Relaxed crystal structures

Sm2SeF4 (R-3m), relaxed in r2SCAN:
{"group": "R-3m", "cell": {"a": 4.037, "c": 22.665}, "sites": [["Se", "3a", 0, 0, 0], ["Sm", "6c", 0, 0, 0.2422], ["F", "6c", 0, 0, 0.1394], ["F", "6c", 0, 0, 0.4316]]}

CaSm2CF4 (R-3m), relaxed in r2SCAN:
{"group": "R-3m", "cell": {"a": 3.788, "c": 29.025}, "sites": [["C", "3a", 0, 0, 0], ["Ca", "3b", 0, 0, 0.5], ["Sm", "6c", 0, 0, 0.2849], ["F", "6c", 0, 0, 0.1955], ["F", "6c", 0, 0, 0.4192]]}

Sm3CF5 (R3m), relaxed in r2SCAN:
{"group": "R3m", "cell": {"a": 3.872, "c": 29.558}, "sites": [["C", "3a", 0, 0, 0], ["Sm", "3a", 0, 0, 0.7127], ["Sm", "3a", 0, 0, 0.5012], ["Sm", "3a", 0, 0, 0.2851], ["F", "3a", 0, 0, 0.4187], ["F", "3a", 0, 0, 0.7947], ["F", "3a", 0, 0, 0.1714], ["F", "3a", 0, 0, 0.8773], ["F", "3a", 0, 0, 0.5838]]}

Sm2MgCF4 (R-3m), relaxed in r2SCAN:
{"group": "R-3m", "cell": {"a": 3.738, "c": 27.318}, "sites": [["C", "3a", 0, 0, 0], ["Mg", "3b", 0, 0, 0.5], ["Sm", "6c", 0, 0, 0.2816], ["F", "6c", 0, 0, 0.19], ["F", "6c", 0, 0, 0.4263]]}

Sm2YbCF4 (R-3m), relaxed in r2SCAN:
{"group": "R-3m", "cell": {"a": 3.782, "c": 29.624}, "sites": [["C", "3a", 0, 0, 0], ["Yb", "3b", 0, 0, 0.5], ["Sm", "6c", 0, 0, 0.2866], ["F", "6c", 0, 0, 0.1939], ["F", "6c", 0, 0, 0.421]]}

SmThNF4 (R-3m), relaxed in PBEsol:
{"group": "R-3m", "cell": {"a": 3.974, "c": 41.442}, "sites": [["Th", "6c", 0, 0, 0.2981], ["N", "6c", 0, 0, 0.3551], ["Sm", "6c", 0, 0, 0.1239], ["F", "6c", 0, 0, 0.0656], ["F", "6c", 0, 0, 0.2375], ["F", "6c", 0, 0, 0.4574], ["F", "6c", 0, 0, 0.1796]]}

SmTh2N2F5 (P3m1), relaxed in r2SCAN:
{"group": "P3m1", "cell": {"a": 3.982, "c": 10.377}, "sites": [["Th", "1b", "1/3", "2/3", 0.143], ["Th", "1c", "2/3", "1/3", 0.8588], ["N", "1c", "2/3", "1/3", 0.0853], ["N", "1b", "1/3", "2/3", 0.9138], ["Sm", "1a", 0, 0, 0.502], ["F", "1a", 0, 0, 0.2646], ["F", "1b", "1/3", "2/3", 0.382], ["F", "1c", "2/3", "1/3", 0.5009], ["F", "1b", "1/3", "2/3", 0.6127], ["F", "1a", 0, 0, 0.7357]]}

CaSm2CF4 (R-3m), relaxed in r2SCAN:
{"group": "R-3m", "cell": {"a": 3.791, "c": 57.902}, "sites": [["C", "6c", 0, 0, 0.0558], ["Ca", "6c", 0, 0, 0.1942], ["Sm", "6c", 0, 0, 0.3018], ["Sm", "6c", 0, 0, 0.4133], ["F", "6c", 0, 0, 0.3457], ["F", "6c", 0, 0, 0.2346], ["F", "6c", 0, 0, 0.4581], ["F", "6c", 0, 0, 0.1531]]}
